Relaxed point defects in MgNb3Ru4 (I4/mmm)

Each is one defect in a periodic cell, named by the atoms that it adds and removes. Nearby atoms may have rearranged, and its site needn't be the most stable one. Unless it was free, the lattice is the bulk crystal's, which may come from another functional.

One Nb vacancy (Mg6Nb17Ru24), relaxed in r2SCAN:
47
Lattice="6.6467 2.2156 6.2756 2.2156 -6.6467 -6.2756 2.2156 6.6467 -6.2756" pbc="T T T"
Mg 4.428 -0.002 -12.473
Ru 4.432 -2.217 -7.834
Ru 6.648 0 -7.832
Ru 4.43 2.216 -7.832
Nb 4.436 -0.001 -6.352
Nb 4.42 -4.428 -6.271
Mg 2.216 -2.222 -6.272
Nb 8.858 0.01 -6.276
Mg 6.652 2.215 -6.274
Nb 4.418 4.427 -6.268
Ru 2.215 -4.405 -4.681
Ru 4.438 -2.212 -4.674
Ru 2.22 0 -4.674
Ru 6.645 -0.008 -4.67
Ru 4.437 2.208 -4.675
Ru 8.833 2.211 -4.675
Ru 2.217 4.404 -4.678
Ru 6.646 4.431 -4.691
Ru 4.457 6.648 -4.671
Nb 2.219 -2.242 -3.194
Nb 6.644 -2.214 -3.189
Nb 2.214 2.241 -3.197
Nb 6.651 2.232 -3.203
Nb 6.638 6.63 -3.206
Nb 4.341 -4.531 -3.095
Nb 4.429 0.002 -3.089
Nb 8.954 0.096 -3.093
Nb 8.954 4.341 -3.09
Nb 4.339 4.525 -3.097
Ru 6.643 -4.43 -1.603
Ru 4.433 -2.222 -1.596
Ru 8.86 -2.216 -1.604
Ru 2.207 0 -1.586
Ru 6.655 -0.005 -1.597
Ru 4.436 2.22 -1.598
Ru 8.864 2.216 -1.558
Ru 6.648 4.434 -1.617
Ru 8.854 6.647 -1.604
Nb 6.658 -2.229 0.015
Mg 4.426 0.001 -0.004
Nb 6.66 2.217 -0.013
Mg 4.437 4.429 -0.004
Mg 8.857 4.438 0.001
Ru 6.64 0.001 1.588
Ru 4.424 2.223 1.593
Ru 6.639 4.433 1.589
Nb 6.647 2.211 3.195
